Relaxed structures: Pnma IrSi(011) on Fm-3m Al(100)

2 cells of IrSi(011) on 10 of Al(100), with [100] along [011]; the film is strained by +1.7% and −0.1% in the plane and −0.8% along its normal. The learned potential PET-MAD placed the film on the substrate, for up to three pairs of terminations. DFT then relaxed up to 6 Å on each side of the interface, with the rest of the substrate held and the rest of the film rigid, and the same atoms of each slab alone.

The interface (60 Al, 32 Ir and 32 Si atoms), relaxed in r2SCAN+rVV10:
124
Lattice="5.6254 0 0 0 14.0635 0 0 0 35.84" pbc="T T F"
Al 1.404 1.403 7.092
Al 4.217 1.403 7.092
Al 1.404 4.216 7.092
Al 4.217 4.216 7.092
Al 1.404 7.028 7.092
Al 4.217 7.028 7.092
Al 1.404 9.841 7.092
Al 4.217 9.841 7.092
Al 1.404 12.654 7.092
Al 4.217 12.654 7.092
Al 2.81 2.811 9.122
Al 5.623 2.811 9.122
Al 2.81 5.624 9.122
Al 5.623 5.624 9.122
Al 2.81 8.436 9.122
Al 5.623 8.436 9.122
Al 2.81 11.249 9.122
Al 5.623 11.249 9.122
Al 2.81 14.062 9.122
Al 5.623 14.062 9.122
Al 1.406 1.406 11.135
Al 4.219 1.406 11.135
Al 1.406 4.219 11.135
Al 4.219 4.219 11.135
Al 1.406 7.032 11.135
Al 4.219 7.032 11.135
Al 1.406 9.844 11.135
Al 4.219 9.844 11.135
Al 1.406 12.657 11.135
Al 4.219 12.657 11.135
Al 0 5.594 13.107
Al 2.812 5.603 13.129
Al -0.001 8.437 13.103
Al 2.808 8.447 13.105
Al 2.8 11.276 13.127
Al 5.623 11.287 13.118
Al 0.011 0.017 13.161
Al 2.81 0.019 13.182
Al 0.018 2.806 13.18
Al 2.819 2.806 13.178
Al 4.229 7.018 15.048
Al 1.386 6.998 15.062
Al 1.347 9.886 15.091
Al 4.219 9.861 15.057
Al 1.438 4.215 15.21
Al 4.26 4.25 15.204
Al 1.432 12.684 15.201
Al 4.225 12.666 15.198
Al 1.412 1.409 15.254
Al 4.256 1.421 15.268
Al 2.818 8.397 16.72
Al 5.601 5.857 17.013
Al 2.886 2.865 17.097
Al 2.772 11.149 17.087
Al 5.492 11.151 17.07
Al 5.563 8.52 17.228
Al 0.044 13.992 17.17
Al 2.938 13.996 17.23
Al 5.612 2.944 17.287
Al 2.899 5.637 17.288
Si 1.816 1.524 18.914
Si 1.92 8.581 18.919
Si 1.101 12.171 18.919
Si 1.061 4.994 18.972
Ir 0.01 7.111 19.482
Ir 0.049 10.045 19.458
Ir 2.924 3.6 19.557
Ir 2.888 10.686 19.612
Ir 0.021 0.122 19.684
Ir 2.833 6.517 19.712
Ir 2.864 13.595 19.741
Ir 0.092 3.014 19.786
Si 3.871 1.572 20.55
Si 4.649 5.087 20.522
Si 3.92 8.594 20.484
Si 4.695 12.058 20.53
Si 1.824 3.047 21.638
Si 1.124 6.573 21.584
Si 1.781 10.095 21.617
Si 1.156 13.586 21.673
Ir 0.039 8.602 22.304
Ir 0.041 1.556 22.371
Ir 2.889 5.079 22.362
Ir 2.917 12.104 22.359
Ir 2.852 8.103 22.649
Ir 2.859 1.08 22.698
Ir 0.08 4.6 22.657
Ir 0.096 11.613 22.701
Si 3.923 3.118 23.388
Si 4.644 6.627 23.375
Si 3.921 10.124 23.377
Si 4.649 13.651 23.39
Si 1.089 0.95 24.448
Si 1.855 4.465 24.45
Si 1.089 7.982 24.448
Si 1.855 11.496 24.45
Ir 0.06 2.966 25.226
Ir 2.88 6.481 25.226
Ir 0.06 9.998 25.226
Ir 2.88 13.513 25.226
Ir 2.856 2.459 25.408
Ir 0.088 5.978 25.408
Ir 2.856 9.491 25.408
Ir 0.088 13.01 25.408
Si 4.645 0.973 26.178
Si 3.925 4.489 26.177
Si 4.645 8.005 26.178
Si 3.925 11.52 26.177
Si 1.14 2.338 27.369
Si 1.81 5.852 27.368
Si 1.14 9.369 27.369
Si 1.81 12.884 27.368
Ir 2.96 0.864 27.941
Ir 5.614 4.379 27.936
Ir 2.96 7.896 27.941
Ir 5.614 11.411 27.936
Ir 0.073 0.302 28.157
Ir 2.879 3.816 28.16
Ir 0.073 7.334 28.157
Ir 2.879 10.848 28.16
Si 4.693 2.347 28.812
Si 3.885 5.863 28.81
Si 4.693 9.379 28.812
Si 3.885 12.895 28.81

The strained slab of Pnma IrSi(011) alone (32 Ir and 32 Si atoms), relaxed in r2SCAN+rVV10:
64
Lattice="5.6254 0 0 0 14.0635 0 0 0 23.04" pbc="T T F"
Si 1.859 1.685 6.637
Si 1.093 5.201 6.637
Si 1.859 8.717 6.637
Si 1.093 12.233 6.637
Ir 0.048 0.198 7.245
Ir 2.905 3.714 7.245
Ir 0.048 7.23 7.245
Ir 2.905 10.746 7.245
Ir 0.152 3.185 7.535
Ir 2.8 6.701 7.535
Ir 0.152 10.217 7.535
Ir 2.801 13.732 7.535
Si 3.965 1.705 8.061
Si 4.613 5.221 8.062
Si 3.965 8.737 8.061
Si 4.613 12.253 8.062
Si 1.863 3.113 9.255
Si 1.089 6.628 9.255
Si 1.863 10.145 9.255
Si 1.089 13.66 9.255
Ir 0.053 1.635 10.057
Ir 2.9 5.15 10.058
Ir 0.053 8.666 10.057
Ir 2.9 12.182 10.058
Ir 2.869 1.113 10.216
Ir 0.085 4.629 10.216
Ir 2.869 8.145 10.216
Ir 0.085 11.661 10.216
Si 3.924 3.134 10.97
Si 4.654 6.65 10.971
Si 3.924 10.166 10.97
Si 4.654 13.682 10.971
Si 1.094 0.884 12.032
Si 1.86 4.399 12.034
Si 1.094 7.916 12.032
Si 1.86 11.431 12.034
Ir 0.065 2.9 12.81
Ir 2.885 6.416 12.81
Ir 0.065 9.932 12.81
Ir 2.885 13.447 12.81
Ir 2.861 2.394 12.993
Ir 0.093 5.913 12.993
Ir 2.861 9.425 12.993
Ir 0.093 12.944 12.993
Si 4.649 0.907 13.762
Si 3.93 4.423 13.761
Si 4.649 7.939 13.762
Si 3.93 11.455 13.761
Si 1.145 2.272 14.953
Si 1.815 5.787 14.952
Si 1.145 9.304 14.953
Si 1.815 12.818 14.952
Ir 2.965 0.798 15.526
Ir 5.619 4.314 15.52
Ir 2.965 7.83 15.526
Ir 5.619 11.346 15.52
Ir 0.078 0.237 15.741
Ir 2.884 3.75 15.744
Ir 0.078 7.269 15.741
Ir 2.884 10.782 15.744
Si 4.698 2.282 16.397
Si 3.89 5.797 16.395
Si 4.698 9.314 16.397
Si 3.89 12.829 16.395
